Relaxed structures: P42/nmc Zn3P2(001) on Fm-3m MgSe(100)

1 cell of Zn3P2(001) on 4 of MgSe(100), with [010] along [011]; the film is strained by −3.6% and −3.6% in the plane and +3.5% along its normal. The learned potential PET-MAD placed the film on the substrate, for up to three pairs of terminations. DFT then relaxed up to 6 Å on each side of the interface, with the rest of the substrate held and the rest of the film rigid, and the same atoms of each slab alone.

The interface (28 Mg, 32 P, 28 Se and 48 Zn atoms), relaxed in r2SCAN+rVV10:
136
Lattice="7.7089 0 0 0 7.7089 0 0 0 57.6" pbc="T T F"
Se 1.933 1.92 6.993
Se 5.788 1.92 6.993
Se 1.933 5.774 6.993
Se 5.788 5.774 6.993
Mg 0.005 3.851 7.206
Mg 3.86 3.851 7.206
Mg 0.005 7.705 7.206
Mg 3.86 7.705 7.206
Mg 1.928 1.928 9.729
Mg 5.783 1.928 9.729
Mg 1.928 5.783 9.729
Mg 5.783 5.783 9.729
Se 3.853 3.852 9.836
Se 7.707 3.852 9.836
Se 3.853 7.706 9.836
Se 7.707 7.706 9.836
Mg 0 0 12.524
Mg 3.854 0 12.524
Se 1.927 1.927 12.524
Se 5.782 1.927 12.524
Mg 0 3.854 12.524
Mg 3.854 3.854 12.524
Se 1.927 5.782 12.524
Se 5.782 5.782 12.524
Se 0 0 15.249
Se 3.854 0 15.249
Mg 1.927 1.927 15.249
Mg 5.782 1.927 15.249
Se 0 3.854 15.249
Se 3.854 3.854 15.249
Mg 1.927 5.782 15.249
Mg 5.782 5.782 15.249
Mg 0 0 17.975
Mg 3.854 0 17.975
Se 1.927 1.927 17.975
Se 5.782 1.927 17.975
Mg 0 3.854 17.975
Mg 3.854 3.854 17.975
Se 1.927 5.782 17.975
Se 5.782 5.782 17.975
Se 0.001 3.876 20.644
Se 3.855 3.876 20.653
Mg 1.925 5.796 20.708
Mg 5.785 5.796 20.708
Se 3.855 7.684 20.749
Mg 1.924 1.914 20.762
Mg 5.785 1.914 20.762
Se 0.001 7.684 20.754
Mg 0.001 3.775 23.267
Mg 3.855 3.775 23.278
Se 1.924 1.96 23.431
Se 5.786 1.96 23.432
Mg 3.855 0.079 23.509
Se 1.922 5.645 23.537
Se 5.789 5.644 23.535
Mg 0.002 0.087 23.557
Zn 1.927 6.704 25.822
Zn 5.787 6.702 25.818
P 3.858 0.075 26.132
P 0.001 0.04 26.246
Zn 3.866 1.589 27.873
Zn 3.85 6.134 27.866
Zn 0.002 1.493 28.073
Zn 0.001 6.197 28.074
P 1.976 1.966 29.076
P 5.748 2.02 29.071
P 1.969 5.657 29.07
P 5.734 5.71 29.082
Zn 5.976 0.019 30.325
Zn 1.738 7.677 30.323
Zn 1.687 3.801 30.453
Zn 6.024 3.856 30.458
Zn 3.865 1.923 30.796
Zn 3.843 5.727 30.826
P 0.003 7.68 31.928
P 3.856 7.685 31.975
P 0.004 3.828 32.061
P 3.856 3.818 32.074
Zn 7.691 1.865 33.244
Zn 0.025 5.791 33.247
Zn 2.166 0.027 33.557
Zn 5.548 7.641 33.554
Zn 5.556 3.802 33.672
Zn 2.158 3.863 33.675
P 5.78 1.828 34.929
P 1.848 1.908 34.941
P 1.935 5.839 34.932
P 5.866 5.759 34.936
Zn 3.823 2.136 36.196
Zn 3.895 5.534 36.196
Zn 7.66 2.145 36.316
Zn 0.053 5.524 36.314
Zn 1.899 7.707 36.625
Zn 5.827 7.671 36.623
P 3.864 3.834 37.795
P 3.864 7.689 37.806
P 0.007 3.836 37.917
P 0.008 7.688 37.929
Zn 1.971 3.812 39.096
Zn 5.753 3.853 39.1
Zn 3.91 1.667 39.409
Zn 3.807 5.995 39.405
Zn 0.036 1.679 39.527
Zn 7.674 5.988 39.527
P 2.012 1.9 40.784
P 5.788 1.984 40.796
P 1.926 5.68 40.789
P 5.7 5.761 40.787
Zn 1.697 7.652 42.046
Zn 6.007 0.008 42.053
Zn 1.69 3.784 42.161
Zn 6.018 3.88 42.171
Zn 3.873 1.941 42.481
Zn 3.83 5.723 42.479
P 0.002 7.682 43.649
P 3.855 7.686 43.663
P 0.004 3.828 43.768
P 3.855 3.833 43.783
Zn 7.656 1.869 44.924
Zn 7.678 5.787 44.92
Zn 2.135 0.043 45.241
Zn 5.507 7.652 45.335
Zn 5.581 3.797 45.384
Zn 2.101 3.878 45.356
P 1.84 1.892 46.605
P 1.861 5.889 46.595
P 5.861 1.819 46.679
P 5.838 5.768 46.678
Zn 3.834 2.259 47.575
Zn 3.805 5.408 47.608
Zn 0.023 2.321 47.91
Zn 0.045 5.466 47.882
P 3.759 3.815 49.334
P 0.116 3.931 49.635
Zn 5.757 3.723 50.053
Zn 2.018 3.504 50.599

The strained slab of P42/nmc Zn3P2(001) alone (32 P and 48 Zn atoms), relaxed in r2SCAN+rVV10:
80
Lattice="7.7089 0 0 0 7.7089 0 0 0 38.4" pbc="T T F"
P 3.994 7.629 6.881
Zn 1.893 7.111 7.037
P 7.546 0.074 7.139
Zn 5.782 6.482 7.635
Zn 3.882 1.395 8.709
Zn 3.687 6.176 8.874
Zn 0.006 1.456 9.037
Zn 0.105 6.369 9.122
P 2.026 1.877 10
P 5.712 2.006 9.976
P 5.742 5.73 10.034
P 1.938 5.594 10.157
Zn 5.977 0.053 11.28
Zn 1.764 7.663 11.347
Zn 1.713 3.667 11.437
Zn 6.063 3.832 11.358
Zn 3.915 1.956 11.716
Zn 3.837 5.759 11.804
P 3.871 0.021 12.937
P 7.693 7.666 12.896
P 0.003 3.811 13.018
P 3.869 3.839 13.031
Zn 7.69 1.848 14.201
Zn 0.024 5.773 14.204
Zn 2.165 0.01 14.514
Zn 5.547 7.623 14.511
Zn 2.157 3.846 14.632
Zn 5.556 3.785 14.629
P 5.779 1.811 15.886
P 1.847 1.891 15.898
P 5.865 5.741 15.893
P 1.934 5.822 15.889
Zn 3.822 2.119 17.153
Zn 3.894 5.517 17.152
Zn 7.659 2.128 17.273
Zn 0.052 5.507 17.271
Zn 1.898 7.69 17.582
Zn 5.826 7.654 17.58
P 3.863 3.817 18.752
P 3.863 7.672 18.763
P 0.006 3.818 18.874
P 0.007 7.67 18.886
Zn 1.97 3.795 20.053
Zn 5.752 3.835 20.057
Zn 3.909 1.65 20.366
Zn 3.807 5.978 20.362
Zn 0.035 1.662 20.484
Zn 7.673 5.971 20.484
P 2.011 1.883 21.741
P 1.925 5.663 21.746
P 5.699 5.744 21.744
P 5.788 1.966 21.753
Zn 1.696 7.635 23.003
Zn 6.006 7.699 23.01
Zn 1.689 3.767 23.119
Zn 6.018 3.863 23.128
Zn 3.872 1.923 23.438
Zn 3.829 5.706 23.436
P 0.001 7.664 24.606
P 3.854 7.668 24.62
P 0.003 3.811 24.725
P 3.854 3.816 24.74
Zn 7.655 1.852 25.881
Zn 7.677 5.769 25.877
Zn 2.134 0.025 26.198
Zn 5.58 3.779 26.341
Zn 2.1 3.861 26.313
Zn 5.506 7.635 26.292
P 5.86 1.802 27.636
P 1.839 1.874 27.562
P 5.837 5.751 27.635
P 1.86 5.872 27.552
Zn 3.834 2.241 28.532
Zn 3.805 5.391 28.565
Zn 0.044 5.449 28.839
Zn 0.022 2.303 28.867
P 3.758 3.797 30.291
P 0.115 3.914 30.592
Zn 5.756 3.706 31.011
Zn 2.017 3.487 31.556

The interface (28 Mg, 32 P, 28 Se and 48 Zn atoms), relaxed in r2SCAN+rVV10:
136
Lattice="7.7089 0 0 0 7.7089 0 0 0 56" pbc="T T F"
Se 1.933 1.92 6.648
Se 5.788 1.92 6.648
Se 1.933 5.774 6.648
Se 5.788 5.774 6.648
Mg 0.005 3.851 6.861
Mg 3.86 3.851 6.861
Mg 0.005 7.705 6.861
Mg 3.86 7.705 6.861
Mg 1.928 1.928 9.385
Mg 5.783 1.928 9.385
Mg 1.928 5.783 9.385
Mg 5.783 5.783 9.385
Se 3.853 3.852 9.491
Se 7.707 3.852 9.491
Se 3.853 7.706 9.491
Se 7.707 7.706 9.491
Mg 0 0 12.179
Mg 3.854 0 12.179
Se 1.927 1.927 12.179
Se 5.782 1.927 12.179
Mg 0 3.854 12.179
Mg 3.854 3.854 12.179
Se 1.927 5.782 12.179
Se 5.782 5.782 12.179
Se 0 0 14.905
Se 3.854 0 14.905
Mg 1.927 1.927 14.905
Mg 5.782 1.927 14.905
Se 0 3.854 14.905
Se 3.854 3.854 14.905
Mg 1.927 5.782 14.905
Mg 5.782 5.782 14.905
Mg 0 0 17.63
Mg 3.854 0 17.63
Se 1.927 1.927 17.63
Se 5.782 1.927 17.63
Mg 0 3.854 17.63
Mg 3.854 3.854 17.63
Se 1.927 5.782 17.63
Se 5.782 5.782 17.63
Se 0.002 0.034 20.302
Se 3.856 0.033 20.31
Mg 1.927 1.953 20.366
Mg 5.786 1.953 20.366
Se 0.002 3.839 20.41
Se 3.856 3.839 20.405
Mg 1.926 5.78 20.416
Mg 5.787 5.779 20.417
Mg 0.002 7.648 22.926
Mg 3.857 7.648 22.936
Se 1.927 5.833 23.082
Se 5.788 5.832 23.082
Se 1.923 1.81 23.202
Se 5.79 1.809 23.198
Mg 0.005 3.962 23.211
Mg 3.856 3.954 23.167
Zn 1.928 2.895 25.478
Zn 5.789 2.902 25.468
P 3.858 3.973 25.795
P 0.004 3.942 25.903
Zn 3.868 2.363 27.565
Zn 3.85 5.455 27.571
Zn 0.016 2.422 27.756
Zn 7.697 5.374 27.753
P 1.981 1.894 28.765
P 5.755 1.956 28.784
P 1.958 5.828 28.776
P 5.737 5.891 28.763
Zn 1.71 0.006 30.079
Zn 6.004 0.054 30.083
Zn 1.703 3.866 30.094
Zn 6.012 3.941 30.097
Zn 3.865 1.982 30.515
Zn 3.847 5.788 30.491
P 0.004 0.032 31.657
P 3.856 0.026 31.674
P 0.005 3.885 31.75
P 3.857 3.891 31.755
Zn 7.692 1.922 32.934
Zn 0.025 5.847 32.937
Zn 2.166 0.084 33.246
Zn 5.548 7.697 33.244
Zn 2.158 3.92 33.364
Zn 5.557 3.858 33.362
P 5.78 1.885 34.619
P 1.848 1.964 34.63
P 5.866 5.815 34.626
P 1.935 5.896 34.622
Zn 3.824 2.192 35.885
Zn 3.895 5.591 35.885
Zn 7.66 2.202 36.005
Zn 0.053 5.581 36.003
Zn 5.827 0.019 36.312
Zn 1.9 0.055 36.315
P 3.864 0.037 37.495
P 3.864 3.891 37.484
P 0.009 0.035 37.619
P 0.007 3.892 37.607
Zn 1.971 3.869 38.786
Zn 5.754 3.909 38.79
Zn 3.911 1.724 39.099
Zn 3.808 6.052 39.094
Zn 0.036 1.736 39.216
Zn 7.674 6.045 39.216
P 2.013 1.956 40.473
P 5.789 2.04 40.485
P 1.926 5.737 40.478
P 5.7 5.818 40.477
Zn 1.698 0 41.735
Zn 6.008 0.065 41.743
Zn 1.69 3.84 41.851
Zn 6.019 3.937 41.861
Zn 3.873 1.997 42.171
Zn 3.83 5.78 42.168
P 0.002 0.029 43.338
P 3.855 0.034 43.352
P 0.005 3.885 43.458
P 3.855 3.889 43.472
Zn 0.001 1.916 44.636
Zn 0.015 5.855 44.637
Zn 5.556 0.001 44.984
Zn 2.161 0.071 44.989
Zn 2.137 3.912 45.011
Zn 5.579 3.866 45.011
P 1.873 2.026 46.338
P 5.827 1.963 46.322
P 1.886 5.816 46.329
P 5.843 5.756 46.334
Zn 3.845 1.598 47.453
Zn 3.871 6.191 47.455
Zn 0.004 1.669 47.665
Zn 0 6.114 47.666
Zn 1.899 0.013 48.246
Zn 5.815 0.049 48.248
P 3.856 0.049 49.328
P 0.003 0.045 49.471

The strained slab of P42/nmc Zn3P2(001) alone (32 P and 48 Zn atoms), relaxed in r2SCAN+rVV10:
80
Lattice="7.7089 0 0 0 7.7089 0 0 0 38.4" pbc="T T F"
P 3.669 3.824 7.282
P 0.234 3.823 7.4
Zn 5.797 3.809 7.741
Zn 2 3.818 8.884
Zn 3.967 2.232 9.107
Zn 3.96 5.422 9.091
Zn 7.673 2.295 9.261
Zn 7.662 5.353 9.253
P 1.995 1.838 10.407
P 1.986 5.792 10.405
P 5.77 5.835 10.43
P 5.78 1.89 10.459
Zn 6.04 3.872 11.725
Zn 6.001 7.707 11.749
Zn 1.74 3.812 11.816
Zn 1.713 7.671 11.765
Zn 3.866 1.942 12.127
Zn 3.857 5.738 12.111
P 0.002 7.697 13.317
P 3.845 7.692 13.314
P 0 3.844 13.405
P 3.857 3.845 13.403
Zn 7.687 1.881 14.589
Zn 0.021 5.807 14.591
Zn 2.162 0.043 14.901
Zn 5.544 7.657 14.899
Zn 5.552 3.818 15.017
Zn 2.154 3.879 15.019
P 5.776 1.844 16.274
P 1.844 1.924 16.285
P 5.862 5.775 16.281
P 1.931 5.855 16.277
Zn 3.819 2.152 17.54
Zn 3.891 5.55 17.54
Zn 7.656 2.161 17.66
Zn 0.049 5.54 17.658
Zn 1.895 0.014 17.97
Zn 5.823 7.688 17.967
P 3.86 3.85 19.139
P 3.86 7.705 19.15
P 0.003 3.852 19.262
P 0.004 7.704 19.274
Zn 1.967 3.829 20.441
Zn 5.749 3.869 20.445
Zn 3.804 6.011 20.749
Zn 3.906 1.683 20.754
Zn 0.032 1.696 20.871
Zn 7.67 6.004 20.871
P 2.009 1.916 22.128
P 5.785 2 22.14
P 1.922 5.696 22.134
P 5.696 5.777 22.132
Zn 6.003 0.024 23.398
Zn 1.693 7.668 23.39
Zn 1.686 3.8 23.506
Zn 6.014 3.896 23.516
Zn 3.869 1.957 23.826
Zn 3.826 5.739 23.823
P 3.851 7.702 25.008
P 7.707 7.698 24.993
P 0 3.844 25.113
P 3.851 3.849 25.127
Zn 7.706 1.875 26.291
Zn 0.011 5.814 26.292
Zn 2.157 0.03 26.644
Zn 5.551 7.67 26.639
Zn 5.574 3.826 26.666
Zn 2.132 3.872 26.666
P 5.822 1.922 27.978
P 1.868 1.985 27.993
P 5.838 5.716 27.989
P 1.882 5.775 27.984
Zn 3.841 1.558 29.108
Zn 3.867 6.15 29.11
Zn -0.001 1.628 29.32
Zn 7.704 6.074 29.321
Zn 5.811 0.009 29.903
Zn 1.894 7.682 29.901
P 3.852 0.008 30.983
P 7.707 0.004 31.126
